Relaxed structures from a DFT study of these cases:
- (benzene)(1,3-cyclohexadiene)ruthenium adsorbed on a full inhibitor layer of bis(dimethylamino)dimethylsilane (bound by SiMe2(NMe2)2 + H* → SiC4H12N* + C2H7N; 0.7 per nm²) on methylated amorphous SiO2 (a model of SiOCH), with 2.8 Si-CH3 and 1.4 OH per nm²
- the reaction O-H* + Ru(C6H6)(chd) → O-Ru(C6H6)(chd·H)* (Ru(C6H6)(chd) = (benzene)(1,3-cyclohexadiene)ruthenium) at a full inhibitor layer of bis(dimethylamino)dimethylsilane (bound by SiMe2(NMe2)2 + H* → SiC4H12N* + C2H7N; 0.7 per nm²) on methylated amorphous SiO2 (a model of SiOCH), with 2.8 Si-CH3 and 1.4 OH per nm²
- the reaction [C4H12NSi]* + Ru(C6H6)(chd) → [C4H12NSi]Ru(C6H6)* + chd (Ru(C6H6)(chd) = (benzene)(1,3-cyclohexadiene)ruthenium) at a full inhibitor layer of bis(dimethylamino)dimethylsilane (bound by SiMe2(NMe2)2 + H* → SiC4H12N* + C2H7N; 0.7 per nm²) on methylated amorphous SiO2 (a model of SiOCH), with 2.8 Si-CH3 and 1.4 OH per nm²

They can include metastable forms and reference structures, such as a clean host or a free molecule. Learned potentials proposed many of the starting structures, and made any amorphous part.

A slab (C8H31NO56Si30), relaxed in r2SCAN+rVV10 with the first 34 atoms held:
126
Lattice="12.0481 0 0 -0.1842 12.0409 0 0 0 27.5" pbc="T T F"
H 6.495 8.504 6
H 1.397 2.37 6.221
H 5.891 4.253 6.189
H 11.44 11.547 6.235
O 0.269 11.591 6.618
O 0.771 2.226 6.933
O 8.161 3.645 7.092
H 10.633 4.226 7.212
Si 6.606 3.958 7.436
Si 6.571 8.685 7.449
Si 0.771 0.764 7.654
O 7.192 10.182 7.743
H 2.94 4.14 7.884
Si 9.444 3.98 8.027
O 5.941 2.668 8.148
O 7.549 7.546 8.092
O 5.076 8.57 8.086
O 2.237 0.405 8.21
O 6.488 5.182 8.481
O 9.145 0.083 8.704
O 11.695 0.874 8.784
O 9.067 5.368 8.81
O 3.884 10.753 8.875
O 9.703 2.679 8.951
Si 7.654 6.183 8.968
Si 7.948 10.878 9
Si 3.326 0.06 9.347
Si 10.2 1.178 9.301
Si 4.285 9.267 9.312
O 8.806 9.659 9.647
O 2.968 8.441 9.835
O 6.863 11.426 10.101
O 5.329 9.28 10.562
O 2.308 11.819 10.685
Si 3.017 4.299 9.333
O 3.018 5.894 9.469
O 4.475 1.163 9.663
Si 5.37 2.513 9.672
O 4.384 3.743 9.991
O 1.802 3.611 10.161
O 7.302 6.466 10.515
Si 2.852 7.024 10.582
O 6.539 2.627 10.815
O 10.323 1.082 10.904
Si 9.206 9.475 11.208
O 1.411 6.793 11.292
O 10.692 10.012 11.445
O 11.727 3.248 11.553
O 4.135 7.034 11.588
Si 1.297 3.32 11.675
O 9.018 7.963 11.722
Si 7.097 11.463 11.714
Si 10.471 2.316 11.942
O 9.048 3.147 11.883
Si 4.969 8.404 11.918
Si 7.583 2.409 12.043
Si 7.67 7.091 11.951
Si 2.004 0.302 12.129
O 7.934 0.843 12.065
O 8.183 10.348 12.093
O 1.976 1.937 12.218
O 0.307 11.852 12.315
O 6.409 7.968 12.519
O 1.665 4.579 12.661
Si 11.439 10.606 12.746
O 5.868 11.26 12.745
Si 1.145 6.13 12.755
O 3.975 9.256 12.862
O 7.986 5.953 13.03
O 0.317 9.376 13.234
O 11.677 6.16 13.339
O 2.727 11.624 13.263
O 10.769 1.797 13.431
O 7.085 2.754 13.549
H 9.238 3.891 13.757
O 1.917 7.171 13.754
O 10.377 11.21 13.824
Si 3.355 10.287 13.95
Si 1.134 8.501 14.326
Si 5.966 11.242 14.411
Si 10.327 0.651 14.494
O 9.193 4.297 14.633
Si 8.493 5.775 14.569
H 7.031 9.1 14.727
H 8.269 10.347 14.699
O 8.783 0.988 14.835
O 6.23 0.722 14.934
Si 7.392 1.849 14.912
Si 11.274 6.542 14.911
O 9.68 6.843 14.934
O 2.269 9.504 14.876
O 4.526 10.722 14.947
C 7.267 10.115 15.05
O 0.021 7.923 15.347
H 6.235 5.422 15.446
H 1.264 2.704 15.58
H 11.472 4.247 15.727
C 7.095 6.028 15.733
H 6.792 7.077 15.711
O 11.219 0.701 15.806
H 2.257 1.351 16.099
H 0.875 5.199 16.094
C 11.832 5.22 16.055
H 7.257 10.139 16.142
C 1.517 2.08 16.439
C 7.259 2.75 16.504
H 6.319 3.298 16.572
H 8.086 3.43 16.684
H 1.707 11.281 16.736
H 7.367 5.784 16.761
Si 0.008 1.236 17.128
H 11.469 5.404 17.068
H 2 2.71 17.189
H 7.253 1.991 17.29
H 0.579 10.043 17.292
H 10.547 3.147 17.431
C 1.151 10.929 17.603
C 10.906 2.347 18.078
N 0.288 11.97 18.13
H 10.028 1.794 18.42
H 1.88 10.608 18.357
H 11.382 2.804 18.948
H 10.906 10.683 19.035
C 11.582 11.516 19.28
H 11.173 0.284 19.703
H 0.218 11.162 20.061

A slab (C14H37NO56RuSi30), relaxed in r2SCAN+rVV10 with the first 34 atoms held:
139
Lattice="12.0481 0 0 -0.1842 12.0409 0 0 0 30" pbc="T T F"
H 6.495 8.504 6
H 1.397 2.37 6.221
H 5.891 4.253 6.189
H 11.44 11.547 6.235
O 0.269 11.591 6.618
O 0.771 2.226 6.933
O 8.161 3.645 7.092
H 10.633 4.226 7.212
Si 6.606 3.958 7.436
Si 6.571 8.685 7.449
Si 0.771 0.764 7.654
O 7.192 10.182 7.744
H 2.94 4.14 7.884
Si 9.444 3.98 8.027
O 5.941 2.668 8.148
O 7.549 7.546 8.092
O 5.076 8.57 8.086
O 2.237 0.405 8.21
O 6.488 5.182 8.481
O 9.145 0.083 8.704
O 11.695 0.874 8.784
O 9.067 5.368 8.81
O 3.884 10.753 8.875
O 9.703 2.679 8.951
Si 7.654 6.183 8.968
Si 7.948 10.878 9.001
Si 3.326 0.06 9.346
Si 10.2 1.178 9.301
Si 4.285 9.267 9.312
O 8.806 9.659 9.647
O 2.968 8.441 9.835
O 6.863 11.426 10.101
O 5.329 9.28 10.562
O 2.308 11.819 10.685
Si 3.011 4.297 9.33
O 3.023 5.893 9.456
O 4.475 1.162 9.664
Si 5.365 2.516 9.667
O 4.376 3.74 9.991
O 1.794 3.606 10.154
O 7.307 6.47 10.515
Si 2.855 7.019 10.57
O 6.544 2.648 10.792
O 10.32 1.083 10.907
Si 9.201 9.491 11.216
O 1.408 6.78 11.265
O 10.673 10.049 11.496
O 11.731 3.234 11.562
O 4.14 7.026 11.574
Si 1.301 3.307 11.671
O 9.02 7.976 11.724
Si 7.087 11.472 11.713
O 9.046 3.149 11.893
Si 4.972 8.395 11.914
O 7.914 0.858 12.045
Si 10.468 2.311 11.954
Si 7.572 2.424 12.028
Si 7.677 7.095 11.95
Si 2.01 0.293 12.134
O 8.172 10.359 12.099
O 1.989 1.928 12.214
O 0.314 11.851 12.344
O 6.412 7.967 12.519
O 1.677 4.571 12.648
Si 1.147 6.119 12.727
O 5.857 11.267 12.742
Si 11.426 10.629 12.802
O 3.982 9.242 12.865
O 7.999 5.958 13.026
O 11.678 6.143 13.306
O 0.279 9.378 13.291
O 2.737 11.6 13.258
O 10.757 1.807 13.451
O 7.029 2.778 13.516
H 9.215 3.878 13.742
O 1.92 7.163 13.72
O 10.41 11.255 13.916
Si 3.356 10.265 13.956
Si 1.133 8.473 14.328
Si 5.949 11.263 14.406
Si 10.268 0.706 14.546
O 9.158 4.271 14.624
Si 8.493 5.764 14.566
O 8.687 0.984 14.741
H 8.265 10.387 14.697
H 7.026 9.142 14.799
O 6.149 0.755 14.911
Si 7.327 1.872 14.877
Si 11.292 6.478 14.891
O 9.702 6.802 14.941
O 2.275 9.472 14.876
H 1.406 0.864 14.999
O 4.53 10.697 14.952
C 7.268 10.171 15.071
H 6.222 5.462 15.423
O 0.048 7.846 15.352
H 1.668 2.467 15.718
H 11.48 4.149 15.654
C 7.093 6.047 15.721
H 6.813 7.102 15.695
C 1.59 1.398 15.933
O 10.973 0.888 15.951
H 0.898 5.09 16.012
C 11.853 5.117 15.988
H 0.37 10.631 16.021
H 2.634 1.084 16.214
H 7.274 10.244 16.162
C 7.221 2.763 16.478
H 6.309 3.357 16.544
H 8.078 3.402 16.667
H 7.349 5.796 16.751
H 10.925 10.135 16.84
H 11.506 5.284 17.009
C -0.072 10.411 16.99
H 5.078 0.502 17.104
Si 0.127 1.157 17.111
H 7.174 2.001 17.261
H 0.463 9.563 17.426
H 10.486 2.893 17.715
H 4.293 10.233 17.874
N 0.053 11.583 17.859
Ru 2.225 0.387 18.022
C 4.454 0.369 17.98
C 11.418 2.515 18.145
H 0.079 3.339 18.242
H 4.297 2.509 18.319
C 3.91 11.105 18.386
C 3.993 1.53 18.669
H 10.371 11.09 18.973
C 11.432 11.321 19.132
H 11.215 2.154 19.155
C 2.942 11.001 19.41
H -0.15 10.462 19.626
H 2.551 10.028 19.685
H 11.704 0.14 19.791
C 3.096 1.413 19.76
C 2.649 0.114 20.116
H 2.767 2.286 20.309
H 1.741 12.028 20.911
